Relaxed structures from a DFT study of the intrinsic stacking fault on (111) in a random diamond-cubic Si0.333Ge0.667 alloy

They can include metastable forms and reference structures, such as a clean host or a free molecule. Learned potentials proposed many of the starting structures, and made any amorphous part.

The alloy (Ge96Si48), relaxed in r2SCAN:
144
Lattice="11.861 -6.848 0 0 13.6959 0 -1.9768 1.1413 19.4053" pbc="T T T"
Si 5.933 -1.15 0.38
Ge 9.876 -1.155 0.413
Ge 1.961 -1.133 0.418
Ge 0.009 2.259 0.407
Ge 4 2.321 0.397
Ge 7.899 2.313 0.385
Si 1.994 5.715 0.447
Si 5.951 5.702 0.427
Ge 9.871 5.71 0.377
Ge -0.017 9.149 0.402
Si 3.945 9.131 0.443
Ge 7.886 9.083 0.397
Ge 5.961 -1.142 2.806
Si -0.027 2.307 2.83
Ge 7.906 2.251 2.849
Si 1.993 5.718 2.829
Si 5.945 5.729 2.825
Ge 9.843 5.725 2.849
Si 3.93 9.136 2.827
Ge 9.872 -1.167 2.88
Ge 3.95 2.312 2.854
Ge 0.046 9.141 2.869
Ge 7.919 9.096 2.863
Ge 1.97 12.523 2.877
Si 9.895 -3.454 3.628
Ge 1.932 3.455 3.62
Si 7.864 6.829 3.648
Ge 5.899 10.246 3.642
Ge -0.016 0.044 3.652
Ge 3.967 0.003 3.65
Si 7.907 -0.014 3.653
Ge 9.891 3.42 3.663
Ge 5.943 3.472 3.688
Ge 0.037 6.829 3.685
Ge 3.963 6.859 3.656
Si 2.02 10.247 3.684
Ge 9.893 -3.427 6.026
Ge -0.005 0.003 6.091
Ge 3.962 -0.035 6.09
Ge 7.906 0.004 6.057
Ge 1.991 3.449 6.061
Ge 9.86 3.429 6.099
Si 5.956 3.454 6.094
Ge 7.845 6.822 6.06
Si 0.059 6.873 6.092
Si 3.955 6.882 6.087
Si 2.01 10.227 6.06
Ge 5.88 10.234 6.094
Ge 7.892 -2.302 6.864
Ge 9.927 1.114 6.897
Ge 1.987 1.157 6.897
Ge 5.927 1.184 6.909
Ge 0.005 4.605 6.888
Ge 3.991 4.603 6.863
Si 7.888 4.557 6.878
Si 2.004 7.985 6.873
Si 5.894 7.967 6.902
Ge 9.849 7.982 6.894
Ge 0.042 11.38 6.853
Si 3.916 11.382 6.864
Ge 9.871 -5.661 9.344
Ge 7.91 -2.308 9.309
Si 9.883 1.121 9.3
Ge 1.988 1.186 9.345
Si 5.901 1.168 9.314
Ge 0.019 4.567 9.339
Ge 3.936 4.559 9.316
Ge 7.907 4.565 9.277
Si 1.99 7.944 9.251
Si 5.954 7.997 9.274
Ge 0.008 11.394 9.295
Ge 3.939 11.403 9.261
Ge 1.972 -1.133 10.123
Ge 5.921 -1.113 10.076
Si 0.002 2.298 10.124
Si 3.979 2.293 10.145
Ge 7.903 2.251 10.085
Si 1.98 5.727 10.079
Ge 5.929 5.737 10.096
Ge 9.891 5.714 10.138
Ge 0.016 9.072 10.077
Ge 3.955 9.09 10.063
Si 7.863 9.125 10.131
Ge 9.88 -1.119 10.15
Ge 5.96 -1.159 12.527
Ge -0.012 2.261 12.523
Si 3.983 2.301 12.516
Ge 7.879 2.258 12.539
Ge 1.964 5.71 12.483
Ge 5.951 5.67 12.538
Si 9.906 5.732 12.543
Ge 0.003 9.12 12.528
Ge 3.994 9.146 12.515
Si 7.869 9.143 12.503
Ge 1.947 -1.113 12.563
Si 9.847 -1.122 12.552
Si 5.958 -3.433 13.32
Ge 9.838 -3.406 13.303
Ge 3.972 0.033 13.324
Si 7.919 -0.016 13.331
Ge 2.004 3.411 13.343
Si 5.911 3.396 13.323
Ge 9.872 3.458 13.315
Ge 3.959 6.844 13.327
Ge 7.937 6.873 13.319
Ge -0.035 6.822 13.365
Ge 1.995 10.272 13.368
Si -0.035 13.695 13.357
Ge 5.925 -3.398 15.736
Si 0.001 0.014 15.723
Ge 7.886 -0.023 15.737
Ge 5.91 3.378 15.733
Ge 9.884 -3.385 15.761
Ge 3.963 -0.01 15.766
Si 1.942 3.45 15.759
Ge 9.914 3.415 15.755
Si 0.015 6.819 15.765
Ge 3.937 6.845 15.762
Ge 7.919 6.854 15.767
Si 2.012 10.282 15.766
Si 7.897 -2.283 16.548
Si 5.929 1.117 16.548
Ge 1.949 1.169 16.53
Si 0.017 4.592 16.541
Ge 0.054 11.443 16.532
Ge 9.924 -5.704 16.593
Ge 9.913 1.099 16.555
Ge 3.917 4.546 16.595
Ge 7.905 4.543 16.589
Ge 1.947 8.012 16.576
Ge 5.92 7.996 16.598
Si 3.935 11.404 16.551
Ge 7.894 -2.309 18.961
Ge 1.997 1.145 19
Ge 5.906 1.136 18.962
Ge 9.916 1.122 19.02
Ge 0.015 4.605 18.975
Si 3.967 4.617 19.017
Si 7.9 4.569 19.008
Si 5.896 7.959 19.015
Si 9.885 7.981 19.012
Ge 0.028 11.404 18.996
Ge 3.915 11.411 18.986
Ge 1.986 7.994 19.054

The alloy (Ge96Si48), relaxed in r2SCAN:
144
Lattice="11.861 -6.848 0 0 13.6959 0 0 -2.2827 19.4067" pbc="T T T"
Ge 9.864 -1.161 0.397
Ge 1.946 -1.104 0.439
Ge 5.942 -1.132 0.38
Ge 0.007 2.247 0.391
Si 4.003 2.323 0.436
Si 7.897 2.329 0.43
Ge 11.803 2.308 0.392
Ge 1.999 5.691 0.421
Si 5.96 5.686 0.422
Ge 9.87 5.704 0.382
Ge 3.963 9.118 0.412
Si 7.906 9.082 0.387
Ge 7.936 -4.567 2.812
Ge 5.926 -1.119 2.841
Si 3.971 2.303 2.823
Si 7.916 2.312 2.826
Si 5.911 5.706 2.816
Ge 11.855 -4.588 2.867
Ge 9.88 -1.178 2.855
Si 1.944 -1.11 2.852
Ge 11.813 2.305 2.857
Ge 2.028 5.708 2.881
Ge 9.9 5.677 2.857
Ge 3.952 9.097 2.872
Si 0.007 -0.022 3.638
Ge 3.913 0.037 3.614
Ge 7.877 6.819 3.641
Ge 1.963 10.314 3.648
Ge 5.943 -3.422 3.653
Si 9.887 -3.443 3.652
Ge 7.915 0.049 3.678
Ge 2.015 3.4 3.691
Ge 5.938 3.437 3.663
Si 9.837 3.41 3.651
Ge 0.008 6.842 3.658
Si 4.002 6.821 3.681
Ge 0.004 0.004 6.034
Ge 5.938 -3.458 6.092
Ge 9.885 -3.422 6.057
Ge 3.969 0.03 6.056
Si 7.93 0.032 6.087
Ge 11.838 0.005 6.094
Si 2.035 3.448 6.097
Ge 9.818 3.403 6.062
Si 5.93 3.461 6.092
Si 3.99 6.804 6.058
Ge 7.855 6.81 6.093
Ge 1.973 10.275 6.087
Ge 9.863 -5.723 6.87
Ge 3.963 -2.263 6.894
Ge 7.904 -2.237 6.904
Si 9.864 1.135 6.872
Ge 1.982 1.182 6.891
Ge 5.967 1.182 6.864
Ge 0.042 4.54 6.898
Si 7.868 4.546 6.906
Si 3.979 4.564 6.876
Ge 11.825 4.561 6.891
Ge 2.02 7.958 6.853
Si 5.892 7.959 6.865
Ge 9.883 -5.73 9.314
Si 7.878 -2.255 9.31
Si 11.859 -2.302 9.301
Ge 3.963 -2.236 9.341
Ge 1.997 1.144 9.342
Ge 5.913 1.136 9.316
Ge 9.885 1.14 9.272
Si 3.965 4.522 9.254
Si 7.929 4.575 9.276
Ge 11.849 4.612 9.34
Ge 1.985 7.971 9.296
Ge 5.916 7.978 9.263
Ge 7.895 -4.536 10.08
Ge 9.88 -1.174 10.084
Si 1.979 -1.127 10.124
Si 5.957 -1.133 10.14
Si 3.959 2.303 10.081
Ge 7.909 2.311 10.09
Ge 1.992 5.647 10.082
Ge 5.932 5.663 10.068
Si 9.841 5.699 10.128
Ge 0.006 9.139 10.136
Ge 3.951 9.139 10.123
Ge 11.856 -4.545 10.15
Ge 7.934 -4.583 12.53
Ge 1.967 -1.165 12.523
Ge 9.856 -1.169 12.539
Si 5.962 -1.127 12.51
Ge 7.933 2.243 12.53
Ge 3.945 2.285 12.484
Ge 1.979 5.694 12.535
Ge 5.97 5.717 12.521
Si 9.85 5.715 12.499
Si 0.022 9.155 12.543
Si 11.823 -4.549 12.552
Ge 3.928 9.16 12.565
Ge 11.816 -6.832 13.302
Ge 5.949 -3.388 13.337
Si 9.894 -3.442 13.333
Ge 3.986 -0.014 13.337
Si 7.885 -0.027 13.316
Ge 11.846 0.036 13.317
Ge 5.944 3.412 13.331
Ge 9.912 3.448 13.32
Si 7.939 6.835 13.312
Ge 1.941 3.392 13.365
Ge 3.971 6.851 13.372
Si 1.943 10.271 13.356
Ge 9.86 -3.446 15.739
Si 3.926 0.024 15.75
Ge 7.88 -0.042 15.724
Ge 7.909 6.87 15.723
Si 1.977 10.288 15.721
Ge 5.941 -3.424 15.785
Ge 0.001 0.035 15.761
Si 1.991 3.387 15.766
Ge 5.926 3.41 15.768
Ge 9.89 3.429 15.77
Ge 0.022 6.844 15.758
Si 3.989 6.864 15.77
Si 9.874 -5.709 16.546
Ge 3.918 -2.246 16.539
Si 2.003 1.153 16.537
Ge 0.028 4.524 16.544
Ge 3.931 4.581 16.543
Ge 2.024 8.026 16.536
Si 5.926 7.979 16.538
Si 7.911 -2.29 16.56
Ge 5.894 1.111 16.618
Ge 9.865 1.119 16.591
Ge 7.898 4.577 16.614
Ge 0.036 11.412 16.588
Ge 9.851 -5.75 18.96
Ge 3.944 -2.225 19.011
Ge 7.914 -2.215 18.977
Ge 2.024 1.112 18.971
Si 9.823 1.143 19.011
Ge 3.997 4.534 19.002
Si 11.847 4.55 19.004
Ge 0.002 4.556 19.003
Si 7.879 4.56 19.041
Ge 1.97 8.008 19.001
Ge 5.966 7.965 18.964
Si 5.945 1.152 19.056

The alloy (Ge96Si48), relaxed in r2SCAN:
144
Lattice="11.861 -6.848 0 0 13.6959 0 1.9768 1.1413 19.4067" pbc="T T T"
Ge 11.851 -4.605 0.385
Ge 5.945 -1.163 0.386
Si 9.879 -1.16 0.397
Ge 3.99 2.321 0.426
Ge 7.919 2.33 0.385
Ge 11.81 2.301 0.388
Ge 1.974 5.698 0.421
Si 5.98 5.704 0.424
Si 9.875 5.72 0.421
Ge 3.971 9.129 0.419
Si 7.901 9.086 0.426
Ge 1.929 12.583 0.414
Ge 9.912 -1.144 2.817
Si 3.927 2.314 2.841
Ge 7.902 2.308 2.846
Si 5.951 5.718 2.817
Si 9.896 5.734 2.822
Si 7.881 9.129 2.816
Ge 11.877 -4.598 2.856
Ge 5.928 -1.181 2.854
Ge 11.856 2.253 2.85
Ge 1.967 5.68 2.886
Ge 4.006 9.14 2.879
Ge 1.93 12.578 2.872
Ge 9.852 -3.456 3.636
Ge 3.945 0.043 3.643
Ge 7.915 0.001 3.648
Si 1.987 3.396 3.636
Ge 5.889 3.458 3.623
Si 11.861 -0.013 3.654
Ge 9.893 3.474 3.684
Ge 3.996 6.826 3.685
Si 11.812 6.834 3.655
Ge 7.915 6.858 3.658
Si 5.978 10.246 3.683
Ge 1.984 10.266 3.663
Ge 1.983 3.422 6.032
Ge 9.831 -3.464 6.09
Ge 3.953 0.002 6.085
Ge 7.911 -0.035 6.089
Ge 11.858 0.005 6.057
Ge 5.945 3.452 6.062
Si 9.906 3.455 6.091
Ge 11.793 6.825 6.065
Si 4.014 6.871 6.093
Si 7.906 6.882 6.089
Si 5.966 10.227 6.059
Ge 1.952 10.275 6.098
Si 7.868 -2.314 6.863
Ge 11.84 -2.302 6.862
Ge 1.942 1.132 6.89
Ge 5.938 1.159 6.9
Ge 9.876 1.184 6.905
Ge 3.958 4.605 6.891
Ge 7.942 4.604 6.866
Si 11.839 4.556 6.875
Ge 2.018 7.96 6.897
Si 5.956 7.985 6.875
Si 9.842 7.967 6.905
Ge 3.995 11.38 6.851
Ge 7.892 -2.293 9.261
Ge 11.861 -2.307 9.308
Ge 1.965 1.185 9.339
Ge 5.94 1.188 9.348
Si 9.853 1.168 9.311
Ge 3.973 4.567 9.343
Ge 7.889 4.559 9.318
Ge 11.86 4.564 9.275
Si 5.943 7.945 9.254
Si 1.975 7.968 9.301
Si 9.904 7.997 9.276
Ge 3.962 11.395 9.294
Si 11.819 -4.571 10.123
Ge 5.927 -1.133 10.125
Ge 9.874 -1.113 10.076
Ge 11.856 2.25 10.085
Si 3.955 2.298 10.126
Si 7.935 2.293 10.145
Ge 1.973 5.727 10.149
Si 5.937 5.729 10.083
Ge 9.885 5.736 10.093
Ge 3.97 9.073 10.079
Ge 7.91 9.09 10.067
Ge 1.984 12.562 10.136
Si 11.827 -4.554 12.492
Ge 9.914 -1.16 12.525
Ge 3.941 2.263 12.526
Si 7.943 2.301 12.516
Ge 11.834 2.256 12.54
Ge 5.924 5.714 12.488
Ge 9.909 5.668 12.535
Ge 3.958 9.122 12.531
Ge 7.95 9.147 12.52
Si 2 12.581 12.541
Ge 5.905 -1.11 12.567
Si 1.941 5.724 12.55
Si 9.919 -3.436 13.314
Ge 7.929 0.035 13.331
Si 11.872 -0.02 13.327
Ge 1.926 3.441 13.307
Ge 5.962 3.411 13.337
Si 9.867 3.397 13.329
Ge 7.923 6.844 13.334
Ge 11.889 6.875 13.31
Ge 1.963 10.308 13.315
Si 3.917 0 13.357
Ge 3.918 6.821 13.364
Ge 5.949 10.275 13.372
Ge 9.891 -3.403 15.728
Si 3.95 0.015 15.723
Ge 11.836 -0.028 15.73
Si 5.899 3.447 15.748
Ge 9.865 3.382 15.743
Ge 7.921 -0.006 15.777
Ge 1.966 3.459 15.767
Si 3.966 6.815 15.764
Ge 7.905 6.844 15.772
Ge 11.866 6.859 15.756
Ge 2.001 10.269 15.756
Si 5.968 10.284 15.77
Si 7.907 -2.298 16.532
Ge 5.898 1.171 16.526
Si 3.97 4.58 16.523
Ge 1.997 7.948 16.538
Ge 4.005 11.445 16.534
Si 11.844 -2.28 16.569
Ge 2.004 1.138 16.592
Si 9.892 1.121 16.559
Ge 7.867 4.543 16.603
Ge 11.856 4.56 16.595
Ge 5.906 8.006 16.557
Ge 9.885 8.003 16.626
Ge 3.955 4.552 18.948
Ge 7.948 -2.325 18.954
Ge 11.816 -2.291 18.997
Ge 9.922 1.148 18.977
Ge 5.921 1.156 18.994
Si 7.923 4.611 19.028
Si 11.847 4.629 19.017
Ge 1.944 7.97 18.996
Ge 5.97 7.963 19.023
Si 13.788 7.965 19.011
Ge 3.95 11.42 18.999
Si 9.898 7.984 19.06

The alloy (Ge96Si48), relaxed in r2SCAN:
144
Lattice="11.861 -6.848 0 0 13.6959 0 0 -2.2827 19.4068" pbc="T T T"
Ge 9.866 -5.737 0.363
Ge 3.978 -2.29 0.366
Si 7.911 -2.288 0.369
Ge 1.935 1.14 0.422
Ge 5.934 1.184 0.374
Ge 9.869 1.19 0.373
Ge 0.005 4.556 0.376
Si 3.997 4.55 0.426
Si 7.889 4.567 0.396
Ge 11.806 4.585 0.366
Ge 2.01 7.981 0.397
Si 5.967 7.953 0.416
Ge 9.904 -5.697 2.836
Ge 3.96 -2.289 2.818
Ge 7.937 -2.308 2.793
Ge 11.848 -2.312 2.839
Si 1.947 1.146 2.843
Ge 5.925 1.167 2.838
Ge 9.877 1.198 2.834
Si 3.969 4.585 2.819
Si 7.917 4.557 2.793
Ge 11.817 4.597 2.837
Si 5.913 7.938 2.804
Ge 2.022 7.961 2.855
Ge 5.941 -3.486 3.616
Si 9.887 -3.433 3.633
Si 0.02 0.027 3.62
Ge 3.918 0.018 3.62
Ge 11.856 -0.001 3.64
Si 9.84 3.469 3.632
Si 3.994 6.811 3.644
Ge 7.89 6.818 3.614
Ge 1.962 10.275 3.64
Ge 7.909 -0.005 3.674
Ge 2.019 3.419 3.663
Ge 5.943 3.479 3.669
Ge 0.007 0.014 6.034
Si 3.986 6.802 6.048
Ge 5.934 -3.47 6.079
Ge 9.884 -3.417 6.056
Ge 3.97 0.025 6.072
Si 7.928 0.016 6.096
Ge 11.836 0.004 6.095
Ge 9.817 3.414 6.06
Si 2.036 3.456 6.092
Si 5.932 3.467 6.11
Ge 7.858 6.806 6.088
Ge 1.973 10.271 6.095
Ge 9.862 -5.721 6.874
Ge 3.964 -2.271 6.902
Ge 7.898 -2.25 6.913
Si 9.86 1.136 6.866
Ge 1.984 1.189 6.896
Ge 5.971 1.18 6.872
Ge 0.042 4.541 6.905
Si 7.87 4.549 6.92
Si 3.977 4.567 6.884
Ge 11.827 4.567 6.894
Ge 2.018 7.952 6.862
Si 5.891 7.952 6.862
Ge 9.883 -5.729 9.319
Si 7.874 -2.261 9.318
Si 11.859 -2.3 9.307
Ge 1.997 1.148 9.346
Ge 5.914 1.137 9.325
Ge 9.882 1.144 9.268
Si 3.964 4.525 9.261
Si 7.931 4.577 9.289
Ge 11.849 4.616 9.344
Ge 1.984 7.968 9.304
Ge 5.915 7.976 9.262
Ge 3.965 -2.241 9.35
Ge 7.893 -4.539 10.086
Ge 9.876 -1.171 10.082
Si 1.981 -1.123 10.126
Si 5.957 -1.133 10.149
Si 3.959 2.308 10.086
Ge 7.91 2.313 10.1
Ge 1.991 5.649 10.092
Ge 5.931 5.667 10.074
Si 9.844 5.704 10.136
Ge 0.004 9.141 10.135
Ge 3.951 9.136 10.129
Ge 11.856 -4.541 10.154
Ge 7.934 -4.585 12.536
Ge 1.966 -1.16 12.526
Ge 9.853 -1.165 12.538
Si 5.962 -1.127 12.521
Ge 7.933 2.243 12.541
Ge 3.946 2.289 12.489
Ge 1.978 5.697 12.544
Ge 5.971 5.722 12.526
Si 9.852 5.719 12.507
Si 0.019 9.158 12.54
Si 11.825 -4.547 12.555
Ge 3.927 9.157 12.57
Ge 11.818 -6.829 13.313
Ge 5.948 -3.394 13.341
Si 9.895 -3.44 13.33
Ge 3.985 -0.013 13.341
Si 7.885 -0.03 13.331
Ge 11.842 0.038 13.317
Ge 5.944 3.416 13.333
Ge 9.913 3.451 13.325
Si 7.94 6.833 13.323
Ge 1.941 3.394 13.373
Ge 3.973 6.849 13.383
Si 1.94 10.27 13.353
Ge 9.861 -3.447 15.734
Ge 7.879 -0.048 15.744
Ge 7.911 6.864 15.737
Si 1.974 10.284 15.717
Ge 5.938 -3.438 15.789
Ge 0.004 0.04 15.773
Si 3.925 0.023 15.754
Si 1.992 3.39 15.774
Ge 5.925 3.414 15.768
Ge 9.892 3.434 15.775
Ge 0.016 6.845 15.757
Si 3.989 6.857 15.783
Si 9.874 -5.703 16.549
Ge 3.916 -2.253 16.527
Si 2.006 1.159 16.544
Ge 0.024 4.53 16.543
Ge 2.019 8.02 16.53
Si 7.908 -2.309 16.558
Ge 5.89 1.119 16.608
Ge 9.866 1.128 16.589
Ge 3.932 4.578 16.559
Ge 7.898 4.572 16.62
Si 5.928 7.968 16.553
Ge 0.039 11.417 16.588
Ge 9.857 -5.705 18.945
Ge 3.936 -2.264 18.976
Ge 7.906 -2.306 18.956
Ge 2.03 1.156 18.962
Si 5.938 1.178 19.02
Si 9.823 1.176 18.99
Ge 4.008 4.534 19.008
Si 7.883 4.53 19.031
Ge 0.003 4.58 18.985
Si 11.851 4.571 18.987
Ge 5.976 7.938 18.967
Ge 1.967 8.001 18.974

The alloy (Ge96Si48), relaxed in r2SCAN:
144
Lattice="11.861 -6.848 0 0 13.6959 0 1.9768 1.1413 19.4066" pbc="T T T"
Si 7.898 -2.296 0.368
Ge 11.866 -2.282 0.379
Ge 1.932 1.137 0.424
Ge 5.93 1.178 0.353
Ge 9.876 1.186 0.377
Si 3.99 4.551 0.413
Si 7.891 4.577 0.402
Ge 11.812 4.59 0.363
Ge 1.998 7.983 0.394
Si 5.976 7.966 0.427
Ge 9.868 7.951 0.356
Ge 3.986 11.399 0.388
Ge 7.875 -2.326 2.791
Ge 11.9 -2.274 2.845
Ge 9.911 1.139 2.84
Si 1.946 1.168 2.849
Ge 5.924 1.154 2.808
Si 3.938 4.554 2.8
Si 7.896 4.584 2.801
Ge 11.853 4.621 2.829
Si 5.938 7.997 2.82
Ge 9.911 7.963 2.823
Ge 1.96 7.967 2.851
Ge 3.991 11.389 2.851
Ge 9.891 -3.435 3.638
Ge 3.92 0.021 3.628
Ge 7.902 -0.02 3.63
Si 11.866 -0.006 3.647
Si 2.016 3.416 3.6
Ge 5.927 3.465 3.597
Ge 3.986 6.826 3.648
Si 11.887 6.883 3.643
Ge 1.966 10.272 3.642
Ge 9.853 3.46 3.668
Ge 7.892 6.842 3.664
Si 5.939 10.216 3.66
Ge 1.991 3.433 6.021
Ge 9.837 -3.461 6.103
Ge 3.95 0 6.088
Ge 7.905 -0.042 6.088
Ge 11.862 0.007 6.066
Ge 5.953 3.453 6.057
Si 9.897 3.453 6.093
Ge 11.81 6.835 6.067
Si 4.011 6.873 6.082
Si 7.904 6.877 6.106
Si 5.957 10.221 6.057
Ge 1.951 10.278 6.096
Si 7.863 -2.32 6.863
Ge 11.848 -2.3 6.876
Ge 1.951 1.144 6.901
Ge 5.937 1.159 6.9
Ge 9.873 1.182 6.91
Ge 3.965 4.609 6.888
Ge 7.943 4.602 6.887
Si 11.836 4.558 6.869
Ge 2.022 7.965 6.904
Si 5.951 7.983 6.882
Si 9.847 7.966 6.907
Ge 3.993 11.379 6.864
Ge 7.89 -2.297 9.261
Ge 11.864 -2.308 9.32
Ge 1.968 1.192 9.349
Ge 5.939 1.187 9.349
Si 9.85 1.165 9.316
Ge 3.975 4.569 9.341
Ge 7.888 4.557 9.335
Ge 11.856 4.564 9.27
Si 5.938 7.944 9.26
Si 1.976 7.97 9.306
Si 9.906 7.995 9.28
Ge 3.959 11.394 9.305
Si 11.818 -4.573 10.134
Ge 5.926 -1.135 10.127
Ge 9.87 -1.117 10.079
Ge 11.853 2.25 10.084
Si 3.956 2.301 10.131
Si 5.933 5.728 10.089
Ge 9.885 5.734 10.102
Ge 3.967 9.072 10.091
Ge 7.907 9.087 10.069
Ge 1.977 12.564 10.135
Si 7.932 2.288 10.153
Ge 1.975 5.729 10.154
Si 11.827 -4.555 12.505
Ge 9.911 -1.162 12.53
Ge 3.943 2.264 12.53
Si 7.939 2.295 12.523
Ge 11.83 2.257 12.54
Ge 5.92 5.711 12.492
Ge 9.909 5.667 12.544
Ge 3.954 9.121 12.543
Ge 7.948 9.144 12.522
Si 1.994 12.582 12.54
Ge 5.904 -1.114 12.568
Si 1.943 5.725 12.555
Si 9.917 -3.437 13.321
Si 3.917 -0.002 13.35
Ge 7.927 0.031 13.341
Si 11.872 -0.018 13.326
Ge 1.931 3.445 13.311
Ge 5.963 3.41 13.346
Si 9.864 3.394 13.333
Ge 7.919 6.842 13.334
Ge 11.89 6.875 13.328
Ge 1.958 10.312 13.319
Ge 3.921 6.821 13.375
Ge 5.95 10.274 13.378
Ge 9.89 -3.403 15.736
Si 3.951 0.013 15.713
Ge 11.839 -0.023 15.731
Ge 9.859 3.378 15.747
Ge 7.917 -0.011 15.788
Si 5.903 3.447 15.759
Ge 1.978 3.467 15.771
Si 3.972 6.817 15.776
Ge 7.9 6.841 15.768
Ge 11.869 6.86 15.778
Ge 1.995 10.274 15.759
Si 5.966 10.283 15.778
Si 7.903 -2.303 16.545
Ge 5.891 1.167 16.527
Si 3.98 4.583 16.541
Ge 2.001 7.955 16.532
Ge 4 11.446 16.533
Si 11.851 -2.277 16.556
Ge 2.018 1.146 16.582
Si 9.888 1.115 16.558
Ge 7.868 4.546 16.609
Ge 11.844 4.553 16.598
Ge 5.911 8.008 16.568
Ge 9.873 7.999 16.617
Ge 7.948 -2.334 18.955
Ge 11.832 -2.281 18.958
Si 1.969 1.147 18.978
Ge 5.908 1.15 18.977
Ge 9.886 1.114 18.957
Ge 4.001 4.579 18.956
Si 7.917 4.606 19.021
Si 11.802 4.602 19.002
Ge 1.978 8.004 18.968
Ge 5.987 7.967 19.022
Si 9.858 7.959 19.027
Ge 3.949 11.428 18.979

The alloy (Ge96Si48), relaxed in r2SCAN:
144
Lattice="11.861 -6.848 0 0 13.6959 0 -1.9768 1.1413 19.4063" pbc="T T T"
Si 7.905 -2.284 0.374
Ge 1.941 1.137 0.41
Ge 5.935 1.18 0.37
Ge 9.869 1.18 0.381
Ge 0.001 4.565 0.371
Si 4 4.554 0.421
Si 7.887 4.578 0.394
Ge 2.003 7.992 0.4
Si 5.976 7.957 0.415
Ge 9.861 7.956 0.358
Ge -0.039 11.426 0.373
Ge 3.969 11.398 0.382
Ge 7.923 -2.273 2.802
Si 1.98 1.147 2.823
Ge 5.956 1.142 2.834
Ge 9.846 1.138 2.844
Ge -0.014 4.546 2.832
Si 3.973 4.569 2.811
Si 7.892 4.615 2.791
Si 5.962 7.954 2.803
Ge 9.85 7.998 2.829
Ge 0.023 11.402 2.844
Ge 3.931 11.378 2.841
Ge 1.99 8.01 2.86
Si 9.876 -3.425 3.609
Ge 0.02 0.028 3.635
Ge 3.933 0.005 3.627
Si 7.899 -0.012 3.637
Ge 2.018 3.412 3.605
Ge 9.835 3.46 3.628
Si 7.882 6.837 3.609
Ge 5.942 10.216 3.628
Ge 5.947 3.466 3.65
Ge 3.999 6.834 3.663
Ge -0.004 6.851 3.687
Si 1.975 10.262 3.685
Ge 9.884 -3.416 6.023
Ge 7.848 6.824 6.045
Ge 0.003 0.002 6.093
Ge 3.95 -0.032 6.087
Ge 7.906 0.001 6.06
Ge 2.007 3.445 6.064
Ge 9.85 3.436 6.088
Si 5.956 3.454 6.081
Si 0.047 6.879 6.106
Si 3.962 6.877 6.106
Si 1.997 10.233 6.073
Ge 5.888 10.225 6.097
Ge 7.888 -2.3 6.883
Ge 9.918 1.124 6.908
Ge 1.986 1.158 6.917
Ge 5.922 1.184 6.904
Ge 0.008 4.604 6.881
Ge 3.999 4.6 6.882
Si 7.883 4.56 6.875
Si 2.001 7.985 6.878
Si 5.901 7.962 6.913
Ge 9.851 7.986 6.885
Ge 0.03 11.382 6.87
Si 3.915 11.38 6.857
Ge 9.872 -5.659 9.338
Ge 7.909 -2.307 9.324
Si 9.88 1.126 9.31
Si 5.899 1.167 9.311
Ge 0.023 4.565 9.335
Ge 3.94 4.557 9.332
Ge 7.904 4.566 9.275
Si 1.99 7.944 9.256
Si 5.958 7.995 9.284
Ge 0.002 11.394 9.309
Ge 3.942 11.401 9.257
Ge 1.987 1.185 9.361
Ge 1.975 -1.139 10.126
Ge 5.919 -1.113 10.081
Si 0.001 2.298 10.128
Ge 7.899 2.252 10.087
Si 1.983 5.726 10.083
Ge 5.934 5.735 10.106
Ge 9.886 5.717 10.139
Ge 0.017 9.071 10.09
Ge 3.959 9.088 10.066
Si 7.869 9.124 10.136
Ge 9.885 -1.12 10.151
Si 3.983 2.288 10.154
Ge 5.959 -1.16 12.531
Ge -0.013 2.264 12.527
Si 3.988 2.296 12.525
Ge 7.875 2.258 12.541
Ge 1.967 5.71 12.487
Ge 5.956 5.667 12.547
Si 9.902 5.735 12.543
Ge 0.003 9.12 12.543
Ge 3.996 9.144 12.519
Si 7.875 9.141 12.508
Ge 1.951 -1.116 12.568
Si 9.851 -1.124 12.554
Si 5.962 -3.435 13.319
Ge 9.839 -3.404 13.316
Ge 3.971 0.03 13.339
Si 7.919 -0.016 13.328
Ge 2.006 3.41 13.343
Si 5.909 3.396 13.336
Ge 9.864 3.464 13.316
Ge 3.963 6.841 13.332
Ge 7.935 6.875 13.33
Ge -0.035 6.82 13.374
Ge 1.998 10.272 13.379
Si -0.038 13.696 13.351
Ge 5.931 -3.402 15.733
Si -0.004 0.016 15.715
Ge 7.884 -0.022 15.732
Ge 5.904 3.38 15.748
Ge 9.885 -3.383 15.778
Ge 3.961 -0.013 15.784
Si 1.947 3.447 15.757
Ge 9.897 3.425 15.755
Si 0.014 6.818 15.775
Ge 3.942 6.84 15.767
Ge 7.914 6.858 15.779
Si 2.013 10.282 15.778
Ge 9.908 1.109 16.539
Ge 1.941 1.167 16.526
Si 0.028 4.585 16.545
Ge 0.044 11.445 16.518
Ge 9.922 -5.704 16.594
Si 7.894 -2.277 16.551
Si 5.931 1.116 16.553
Ge 3.913 4.544 16.608
Ge 7.89 4.552 16.604
Ge 1.953 8.007 16.567
Ge 5.919 7.998 16.608
Si 3.949 11.395 16.555
Ge 7.875 -2.279 18.949
Ge 5.929 1.117 18.949
Ge 1.963 1.15 18.975
Ge 9.888 1.16 18.979
Ge 0.053 4.583 18.962
Si 3.963 4.603 19.02
Si 7.85 4.599 19.01
Ge 2.031 7.966 19.02
Si 5.905 7.958 19.013
Si 9.875 7.991 18.994
Ge -0.007 11.424 18.958
Ge 3.994 11.365 18.971
